Relaxed structures from a DFT study of Mn on Ga's site at the threading screw (c-type) dislocation in GaN (P63mc)

They can include metastable forms and reference structures, such as a clean host or a free molecule. Learned potentials proposed many of the starting structures, and made any amorphous part.

The defect in the dipole's cell (Ga335MnN336, charge -2, net moment 2 μB), relaxed in r2SCAN:
672
Lattice="17.5781 -19.2567 2.5678 20.6375 19.2567 -2.5087 0 0 10.3674" pbc="T T T"
N 15.382 13.304 -1.412
N 16.965 10.537 -1.346
N 23.313 10.564 -1.298
N 24.9 13.326 -1.285
N 20.141 10.551 -1.244
N 18.555 13.308 -1.199
N 21.728 13.322 -1.161
N 20.128 16.081 -0.955
N 23.301 16.091 -0.988
Ga 13.747 8.711 -0.923
Ga 26.521 8.721 -0.875
Ga 15.344 11.464 -0.813
Ga 15.34 5.957 -0.659
Ga 24.918 5.986 -0.666
Ga 16.939 8.709 -0.687
Ga 23.328 8.726 -0.66
Ga 24.927 11.471 -0.725
Ga 20.135 8.716 -0.597
Ga 18.537 11.46 -0.625
Ga 21.732 11.469 -0.596
Ga 16.938 14.21 -0.591
Ga 18.538 5.965 -0.509
Ga 21.731 5.974 -0.509
Ga 20.13 14.212 -0.466
Ga 23.325 14.219 -0.507
Ga 16.948 3.216 -0.326
Ga 20.139 3.224 -0.278
Ga 23.324 3.235 -0.348
Ga 18.52 16.955 -0.254
N 4.257 3.244 -0.247
Ga 21.708 16.963 -0.226
Ga 12.194 0.464 0.025
Ga 15.378 0.469 -0.005
Ga 18.56 0.471 0.005
Ga 21.733 0.482 0.01
N 7.497 3.235 0.062
N 32.872 3.259 0.06
N 9.263 0.391 0.239
Ga 2.64 2.29 0.236
Ga 23.379 -2.261 0.369
Ga 5.831 2.289 0.357
Ga 34.479 2.269 0.4
Ga 13.821 -2.284 0.487
N 9.051 5.957 0.502
N 31.232 5.959 0.508
Ga 26.569 -2.224 0.567
Ga 31.271 2.282 0.621
N 29.559 3.221 0.702
N 10.618 8.711 0.691
Ga 24.98 -5.003 0.77
N 8.949 -3.149 0.785
N 10.736 3.22 0.81
N 29.656 8.726 0.755
N 7.432 -5.929 0.93
Ga 12.241 -5.028 0.917
Ga 10.633 -2.246 0.945
Ga 9.05 2.389 0.876
Ga 7.394 5.038 0.874
Ga 32.883 5.023 0.893
N 12.218 5.951 0.971
N 28.062 5.965 0.957
N 13.79 8.702 1.033
Ga 26.569 -7.764 1.07
N 31.382 -3.159 1.093
Ga 8.986 7.789 1.147
N 26.485 8.729 1.081
N 15.393 11.44 1.14
Ga 10.649 -7.779 1.155
Ga 28.151 -4.969 1.16
N 24.902 11.494 1.231
N 5.819 -3.167 1.323
N 26.477 3.172 1.346
N 15.366 5.924 1.298
N 24.896 5.955 1.289
N 16.962 8.688 1.267
N 23.312 8.72 1.294
N 18.558 11.458 1.328
Ga 29.738 -7.77 1.431
Ga 9.064 -4.99 1.372
N 13.794 3.142 1.441
Ga 10.58 5.032 1.391
Ga 29.705 5.002 1.363
N 18.546 5.934 1.446
N 21.724 5.946 1.446
N 20.137 8.704 1.356
N 21.729 11.478 1.358
N 16.991 14.212 1.362
N 23.317 14.25 1.448
Ga 7.479 -7.778 1.51
N 34.538 -3.18 1.489
Ga 29.73 -2.192 1.484
Ga 12.161 7.797 1.532
N 20.148 14.234 1.488
Ga 31.326 -5.014 1.649
N 28.236 0.353 1.626
N 16.963 3.168 1.632
N 23.322 3.18 1.611
Ga 28.112 7.79 1.566
Ga 13.754 10.547 1.635
N 7.166 -0.374 1.67
N 20.143 3.179 1.678
Ga 26.524 10.556 1.727
N 18.566 16.992 1.698
N 21.727 17.001 1.728
Ga 5.879 -5.036 1.792
N 4.173 -0.392 1.811
N 32.92 -0.392 1.8
Ga 28.133 2.289 1.843
Ga 26.528 5.041 1.83
Ga 15.343 7.789 1.836
Ga 15.371 13.264 1.819
Ga 7.399 -2.255 1.897
N 1.038 -0.411 1.855
N 36.091 -0.415 1.912
N 24.962 0.409 1.923
Ga 13.747 5.034 1.868
Ga 24.93 7.802 1.858
Ga 16.95 10.53 1.884
Ga 23.335 10.555 1.932
Ga 24.932 13.312 1.943
N 29.524 -0.288 1.99
N 12.247 0.294 1.981
N 15.405 0.397 1.951
N 18.576 0.419 1.96
N 21.76 0.424 1.964
Ga 18.543 7.792 1.996
Ga 21.738 7.8 2.004
Ga 20.142 10.543 1.986
Ga 18.549 13.283 2.031
Ga 32.912 -2.293 2.103
Ga 12.226 2.223 2.058
Ga 16.946 5.045 2.097
Ga 23.338 5.051 2.086
Ga 21.738 13.299 2.068
Ga 4.253 -2.282 2.193
N 2.627 2.353 2.193
Ga 20.143 5.05 2.163
Ga 23.328 16.055 2.239
N 15.423 -16.021 2.316
N 18.625 -16.019 2.256
N 17.008 -2.337 2.28
N 20.199 -2.328 2.257
N 23.405 -2.328 2.327
Ga 8.807 0.346 2.313
Ga 15.376 2.291 2.32
Ga 24.944 2.305 2.277
N 5.809 2.381 2.307
Ga 20.135 16.042 2.274
N 13.832 -2.361 2.438
Ga 18.559 2.301 2.397
Ga 21.75 2.306 2.392
N 34.457 2.34 2.359
N 17.009 -13.286 2.515
N 20.217 -13.282 2.516
N 18.607 -5.072 2.486
N 21.805 -5.065 2.528
N 26.652 -2.364 2.54
N 18.61 -10.547 2.614
N 17.009 -7.812 2.637
N 20.21 -7.807 2.619
N 15.414 -5.081 2.59
Ga 2.607 0.462 2.593
Ga 5.721 0.475 2.59
Ga 31.378 0.515 2.594
N 31.244 2.408 2.627
N 13.803 -13.278 2.676
N 23.427 -13.284 2.694
N 15.407 -10.549 2.698
N 21.815 -10.544 2.686
N 25.005 -5.051 2.725
Ga 16.999 -0.453 2.701
Ga 20.177 -0.445 2.698
Ga 23.373 -0.433 2.714
Ga 26.588 -0.435 2.699
Ga 34.488 0.436 2.67
Ga 37.662 0.452 2.666
Ga 17.026 -16.973 2.807
N 13.81 -7.818 2.807
N 23.411 -7.799 2.751
Ga 13.841 -0.459 2.756
N 8.964 2.273 2.832
N 7.423 5.064 2.828
N 32.851 5.067 2.847
N 12.2 -10.541 2.93
N 25.016 -10.545 2.914
N 12.23 -5.093 2.869
N 10.679 -2.421 2.905
N 26.601 -7.793 3.027
Ga 18.613 -3.201 2.978
Ga 21.804 -3.187 3.007
Ga 4.204 3.215 2.98
Ga 15.42 -14.228 3.141
Ga 18.61 -14.221 3.068
N 10.609 -7.775 3.112
N 28.201 -5.06 3.124
Ga 15.44 -3.212 3.071
Ga 10.715 -0.535 3.112
N 9.031 7.773 3.105
Ga 21.796 -14.216 3.151
Ga 17.016 -11.473 3.248
Ga 20.202 -11.464 3.245
Ga 17.025 -5.962 3.209
Ga 20.207 -5.95 3.182
Ga 25.014 -3.155 3.171
Ga 18.613 -8.713 3.262
Ga 21.797 -8.702 3.323
Ga 23.393 -5.935 3.303
N 9.012 -4.994 3.334
Ga 7.378 3.184 3.274
Ga 32.851 3.169 3.265
N 29.637 5.001 3.323
Ga 13.829 -11.473 3.407
Ga 23.386 -11.46 3.403
Ga 15.429 -8.723 3.353
N 29.785 -7.793 3.389
Ga 13.851 -5.98 3.393
Ga 12.3 -3.244 3.371
N 29.932 -2.492 3.425
N 10.625 4.977 3.353
Ga 24.977 -8.7 3.533
N 7.435 -7.758 3.468
N 12.202 7.758 3.491
N 28.069 7.783 3.522
Ga 12.236 -8.715 3.585
Ga 26.561 -5.936 3.591
N 31.422 -5.089 3.6
N 13.79 10.532 3.592
Ga 10.647 -11.485 3.704
Ga 10.655 -5.942 3.738
Ga 28.202 -3.218 3.683
Ga 8.979 5.935 3.727
Ga 31.282 5.92 3.737
N 26.491 10.557 3.683
N 5.85 -4.983 3.751
N 27.963 2.224 3.792
N 13.791 4.99 3.826
N 26.458 5.032 3.782
N 15.373 7.767 3.792
N 24.895 7.799 3.811
N 16.97 10.531 3.838
N 15.396 13.288 3.773
Ga 9.063 -8.707 3.917
Ga 28.15 -8.7 3.859
N 7.433 -2.173 3.856
Ga 29.66 3.138 3.932
N 18.551 7.779 3.949
Ga 10.572 8.713 3.918
N 20.144 10.547 3.939
N 23.316 10.559 3.885
N 24.902 13.323 3.898
Ga 29.751 -5.951 4.01
Ga 9.08 -3.171 3.989
N 33.02 -2.295 4.044
N 12.236 2.18 4.003
Ga 10.562 3.145 4.003
N 23.3 5.034 4.039
N 21.724 7.792 3.957
Ga 29.702 8.701 3.982
N 18.563 13.301 3.985
N 21.732 13.319 4.022
N 4.264 -2.234 4.148
Ga 29.703 -0.686 4.058
N 16.96 5.015 4.052
N 20.133 5.027 4.116
Ga 7.48 -5.939 4.157
N 24.865 2.267 4.228
Ga 12.151 5.941 4.198
Ga 28.114 5.94 4.181
N 20.139 16.079 4.229
N 23.306 16.089 4.195
Ga 31.402 -3.289 4.349
N 15.374 2.249 4.273
N 21.713 2.274 4.345
Ga 13.748 8.709 4.261
Ga 26.526 8.712 4.309
N 18.546 2.266 4.351
Ga 15.35 11.454 4.372
Ga 5.9 -3.181 4.547
N 31.317 0.292 4.484
N 2.656 0.503 4.545
N 5.855 0.537 4.522
Ga 15.34 5.956 4.525
Ga 24.926 5.973 4.516
Ga 16.941 8.705 4.497
Ga 23.332 8.72 4.522
Ga 24.93 11.467 4.459
N 26.315 -0.561 4.617
N 20.132 -0.487 4.649
N 34.513 0.483 4.615
N 37.69 0.493 4.618
Ga 26.521 3.222 4.581
Ga 20.137 8.713 4.587
Ga 18.541 11.455 4.56
Ga 21.735 11.466 4.588
Ga 16.948 14.202 4.593
Ga 34.536 -3.237 4.721
N 13.767 -0.509 4.712
N 16.961 -0.492 4.654
N 23.274 -0.49 4.659
Ga 13.737 3.205 4.663
Ga 18.539 5.964 4.675
Ga 21.734 5.972 4.675
Ga 20.134 14.21 4.718
Ga 23.327 14.217 4.677
N 17.016 -16.916 4.764
Ga 23.326 3.231 4.839
N 18.587 -3.23 4.932
Ga 7.508 -0.405 4.908
N 4.253 3.243 4.937
Ga 16.946 3.216 4.858
Ga 20.138 3.224 4.906
Ga 18.535 16.959 4.926
N 18.609 -14.174 5.022
N 15.384 -3.235 5.027
N 21.79 -3.228 4.962
Ga 32.896 -0.519 5.031
Ga 4.263 -0.45 5.044
Ga 27.938 0.41 4.99
Ga 21.715 16.964 4.957
N 15.409 -14.184 5.097
N 21.805 -14.164 5.105
N 20.205 -5.966 5.136
N 25.006 -3.23 5.131
Ga 1.063 -0.461 5.082
Ga 36.089 -0.47 5.134
N 10.463 -0.405 5.092
N 17.006 -11.445 5.202
N 20.209 -11.437 5.198
N 18.607 -8.705 5.216
N 16.999 -5.97 5.163
Ga 12.193 0.464 5.209
Ga 15.375 0.469 5.178
Ga 18.554 0.47 5.187
Ga 21.719 0.478 5.19
Ga 24.863 0.488 5.164
N 7.496 3.235 5.245
N 32.767 3.182 5.232
N 15.402 -8.709 5.307
N 21.813 -8.704 5.277
N 13.792 -5.968 5.349
N 23.413 -5.966 5.26
N 12.163 -3.21 5.335
N 13.804 -11.449 5.362
N 23.413 -11.444 5.358
N 9.263 0.391 5.421
Ga 2.633 2.289 5.42
Ga 15.412 -16.069 5.547
Ga 18.602 -16.052 5.485
N 12.197 -8.71 5.542
N 25.018 -8.709 5.49
Ga 17 -2.285 5.509
Ga 20.187 -2.279 5.484
Ga 23.379 -2.264 5.549
Ga 5.829 2.289 5.541
N 26.628 -5.943 5.552
Ga 34.426 2.255 5.576
Ga 17.008 -13.308 5.744
Ga 20.194 -13.295 5.745
N 10.606 -11.476 5.662
N 10.59 -5.941 5.697
Ga 18.606 -5.036 5.716
N 28.283 -3.137 5.651
Ga 13.82 -2.285 5.671
N 31.218 5.948 5.692
N 9.05 5.957 5.686
Ga 18.605 -10.547 5.844
N 28.198 -8.72 5.817
Ga 20.202 -7.787 5.848
Ga 15.421 -5.043 5.82
Ga 21.795 -5.028 5.757
Ga 26.567 -2.233 5.773
Ga 13.827 -13.315 5.907
Ga 23.378 -13.296 5.92
Ga 15.419 -10.555 5.928
Ga 21.792 -10.54 5.915
N 9.02 -8.708 5.873
Ga 17.015 -7.795 5.868
N 29.591 3.14 5.886
N 10.618 8.714 5.874
N 29.656 8.723 5.938
Ga 13.829 -7.8 6.037
Ga 23.389 -7.78 5.98
N 29.798 -5.947 5.969
Ga 24.979 -5.011 5.953
N 8.949 -3.151 5.968
Ga 31.235 2.1 6.019
N 10.735 3.221 5.993
Ga 24.98 -10.541 6.142
N 7.433 -5.932 6.113
Ga 12.241 -5.03 6.101
Ga 10.633 -2.247 6.129
Ga 9.049 2.389 6.059
Ga 7.393 5.038 6.058
Ga 32.851 4.978 6.058
N 28.065 5.952 6.133
Ga 12.232 -10.561 6.157
N 12.217 5.953 6.155
N 13.788 8.707 6.217
Ga 10.648 -7.782 6.339
Ga 26.573 -7.762 6.254
N 31.449 -3.202 6.288
Ga 8.985 7.79 6.331
N 26.487 8.727 6.265
N 15.389 11.45 6.326
Ga 28.167 -4.962 6.35
N 24.903 11.493 6.414
N 5.821 -3.169 6.506
N 26.445 3.23 6.531
Ga 29.702 4.958 6.531
N 15.364 5.927 6.482
N 24.883 5.975 6.469
N 16.959 8.692 6.451
N 20.134 8.708 6.54
N 23.307 8.727 6.476
N 18.554 11.463 6.513
N 21.726 11.481 6.541
N 16.982 14.223 6.547
Ga 29.74 -7.772 6.616
Ga 9.064 -4.992 6.556
N 13.792 3.143 6.624
Ga 10.58 5.032 6.575
N 18.542 5.938 6.63
N 21.718 5.953 6.629
N 23.316 14.25 6.632
Ga 7.48 -7.782 6.694
N 34.565 -3.195 6.678
Ga 29.872 -2.151 6.675
Ga 12.16 7.798 6.716
Ga 28.117 7.78 6.746
N 20.145 14.235 6.671
Ga 31.344 -5.036 6.84
N 27.794 0.443 6.839
N 16.958 3.171 6.815
N 23.301 3.193 6.794
Ga 13.751 10.553 6.819
N 7.167 -0.375 6.853
N 20.133 3.184 6.861
Ga 26.525 10.555 6.91
N 18.561 16.994 6.881
N 21.726 17.001 6.912
Ga 5.88 -5.038 6.976
N 1.051 -0.411 7.037
N 4.177 -0.392 6.994
N 33.047 -0.416 6.983
Ga 26.513 5.067 7.014
Ga 15.341 7.792 7.019
Ga 24.925 7.813 7.041
Ga 15.361 13.277 7.004
Ga 7.401 -2.256 7.08
N 36.127 -0.41 7.091
N 15.397 0.398 7.134
N 18.557 0.421 7.143
N 21.709 0.428 7.145
N 24.828 0.415 7.115
Ga 28.048 2.244 7.06
Ga 13.746 5.035 7.052
Ga 16.946 10.536 7.068
Ga 23.333 10.559 7.115
Ga 24.932 13.312 7.126
N 30.324 -0.282 7.155
N 12.243 0.294 7.165
Ga 12.225 2.223 7.241
Ga 18.54 7.795 7.179
Ga 21.735 7.805 7.187
Ga 20.139 10.547 7.17
Ga 18.542 13.289 7.214
Ga 32.95 -2.291 7.294
Ga 16.943 5.047 7.281
Ga 20.139 5.053 7.346
Ga 23.332 5.06 7.269
Ga 21.735 13.301 7.252
N 18.614 -16.023 7.441
Ga 4.256 -2.282 7.376
N 20.185 -2.33 7.441
Ga 24.926 2.31 7.442
N 2.628 2.354 7.376
Ga 23.327 16.054 7.423
N 15.393 -16.035 7.505
N 17.002 -2.338 7.464
N 23.374 -2.332 7.509
Ga 8.807 0.346 7.495
Ga 15.373 2.292 7.503
N 5.81 2.381 7.49
N 34.445 2.365 7.542
Ga 20.131 16.042 7.457
N 13.829 -2.361 7.623
Ga 18.553 2.302 7.58
Ga 21.738 2.309 7.573
N 17 -13.293 7.698
N 20.213 -13.284 7.7
N 18.603 -5.075 7.67
N 21.798 -5.071 7.712
N 26.589 -2.345 7.743
N 18.605 -10.552 7.797
N 17.005 -7.817 7.821
N 20.206 -7.811 7.802
N 15.411 -5.083 7.774
Ga 2.615 0.463 7.776
Ga 5.723 0.475 7.773
Ga 37.684 0.456 7.85
Mn 31.623 0.593 7.816
N 13.783 -13.303 7.863
N 23.426 -13.285 7.877
N 15.399 -10.559 7.882
N 21.813 -10.546 7.87
N 23.407 -7.804 7.935
N 24.993 -5.059 7.908
Ga 13.837 -0.459 7.94
Ga 16.988 -0.453 7.885
Ga 20.15 -0.447 7.883
Ga 23.302 -0.436 7.9
Ga 26.474 -0.402 7.873
Ga 34.544 0.455 7.853
Ga 17.009 -16.976 7.991
N 13.808 -7.822 7.991
N 8.965 2.273 8.015
N 7.423 5.064 8.012
N 32.852 5.101 8.013
N 12.194 -10.549 8.113
N 25.015 -10.545 8.098
N 12.229 -5.094 8.053
N 10.678 -2.422 8.089
N 31.166 2.503 8.065
N 26.6 -7.79 8.21
Ga 18.604 -3.204 8.161
Ga 21.785 -3.195 8.19
Ga 4.205 3.215 8.163
Ga 15.408 -14.238 8.325
Ga 18.604 -14.223 8.251
Ga 21.793 -14.217 8.334
N 10.608 -7.777 8.296
N 28.193 -5.042 8.306
Ga 15.436 -3.214 8.255
Ga 24.976 -3.166 8.348
Ga 10.714 -0.536 8.297
N 9.031 7.774 8.289
Ga 17.011 -11.478 8.432
Ga 20.2 -11.466 8.429
Ga 18.61 -8.716 8.446
Ga 17.021 -5.966 8.392
Ga 20.202 -5.954 8.365
Ga 15.425 -8.729 8.536
Ga 21.795 -8.706 8.507
Ga 23.385 -5.941 8.487
N 9.011 -4.995 8.517
Ga 7.378 3.184 8.457
Ga 32.857 3.226 8.475
N 10.625 4.977 8.537
N 29.615 5.056 8.489
Ga 13.819 -11.488 8.589
Ga 23.385 -11.461 8.587
N 29.783 -7.783 8.573
Ga 13.849 -5.982 8.576
Ga 12.299 -3.245 8.555
N 29.877 -2.438 8.608
Ga 24.976 -8.7 8.716
N 7.435 -7.759 8.651
N 12.202 7.759 8.675
N 28.063 7.8 8.704
Ga 12.234 -8.721 8.769
Ga 26.557 -5.931 8.771
N 31.411 -5.067 8.791
Ga 28.163 -3.181 8.829
N 13.788 10.535 8.775
Ga 10.643 -11.496 8.89
Ga 10.654 -5.944 8.921
N 5.849 -4.984 8.934
Ga 8.979 5.935 8.91
Ga 31.276 5.934 8.912
N 26.488 10.564 8.866
Ga 28.15 -8.696 9.043
N 7.433 -2.173 9.039
N 27.955 2.295 9.012
N 13.791 4.991 9.01
N 26.45 5.06 8.972
N 15.373 7.769 8.975
N 24.89 7.809 8.996
Ga 9.063 -8.71 9.1
Ga 29.858 -0.539 9.091
Ga 29.64 3.212 9.113
N 18.549 7.781 9.133
N 21.722 7.795 9.141
Ga 10.572 8.714 9.101
Ga 29.739 -5.937 9.193
Ga 9.08 -3.171 9.173
N 32.995 -2.264 9.248
N 12.238 2.181 9.186
Ga 10.563 3.145 9.187
N 16.96 5.015 9.236
N 23.297 5.04 9.223
Ga 29.7 8.709 9.164
Ga 7.479 -5.94 9.34
N 4.263 -2.234 9.332
N 20.132 5.029 9.3
N 24.863 2.281 9.401
Ga 12.152 5.942 9.382
Ga 28.106 5.964 9.365
Ga 31.36 -3.256 9.521
N 15.375 2.249 9.457
N 18.548 2.266 9.534
N 21.715 2.274 9.528
Ga 5.9 -3.181 9.731
N 2.662 0.503 9.729
N 5.857 0.537 9.705
N 16.965 -0.491 9.84
N 20.143 -0.484 9.838
N 26.418 -0.478 9.847
N 34.554 0.499 9.807
N 37.703 0.495 9.804
N 31.42 0.552 9.78
Ga 13.739 3.205 9.847
Ga 26.496 3.256 9.758
N 17.016 -16.912 9.948
Ga 34.522 -3.224 9.902
N 13.77 -0.508 9.897
N 23.301 -0.483 9.855
Ga 28.055 0.511 10
N 18.589 -3.229 10.117
N 21.792 -3.225 10.147
Ga 7.509 -0.406 10.092
N 18.61 -14.171 10.205
N 15.386 -3.234 10.211
Ga 4.266 -0.451 10.228
Ga 32.934 -0.479 10.21
N 15.411 -14.173 10.28
N 21.806 -14.163 10.288
N 17.001 -5.969 10.347
N 20.206 -5.965 10.32
N 25.006 -3.216 10.31
Ga 1.071 -0.462 10.268
Ga 36.11 -0.474 10.323
N 10.464 -0.405 10.277
Ga 24.893 0.509 10.33
N 17.008 -11.441 10.385
N 20.21 -11.436 10.382
N 18.608 -8.704 10.399
N 23.414 -5.961 10.444
N 13.807 -11.437 10.543
N 23.413 -11.444 10.541
N 15.404 -8.705 10.49
N 21.813 -8.702 10.461
N 13.793 -5.966 10.533
N 12.164 -3.209 10.519
Ga 15.414 -16.056 10.726
Ga 18.604 -16.048 10.668
N 12.198 -8.705 10.725
N 25.017 -8.71 10.673
N 26.619 -5.947 10.732
Ga 17.001 -2.284 10.693
Ga 20.189 -2.278 10.669
N 10.606 -11.462 10.847
N 28.255 -3.161 10.801
Ga 17.011 -13.303 10.928
Ga 20.195 -13.294 10.929
N 10.591 -5.939 10.881
Ga 18.607 -5.035 10.9
Ga 21.795 -5.025 10.942
Ga 18.606 -10.545 11.027
N 28.197 -8.719 11.001
Ga 20.203 -7.786 11.032
Ga 15.422 -5.041 11.004
Ga 13.829 -13.3 11.086
Ga 23.378 -13.295 11.103
Ga 15.422 -10.549 11.111
Ga 21.793 -10.538 11.099
N 9.02 -8.702 11.057
Ga 17.016 -7.793 11.051
Ga 13.83 -7.797 11.22
Ga 23.39 -7.778 11.164
N 29.789 -5.944 11.151
Ga 12.234 -10.554 11.34
Ga 24.98 -10.542 11.325
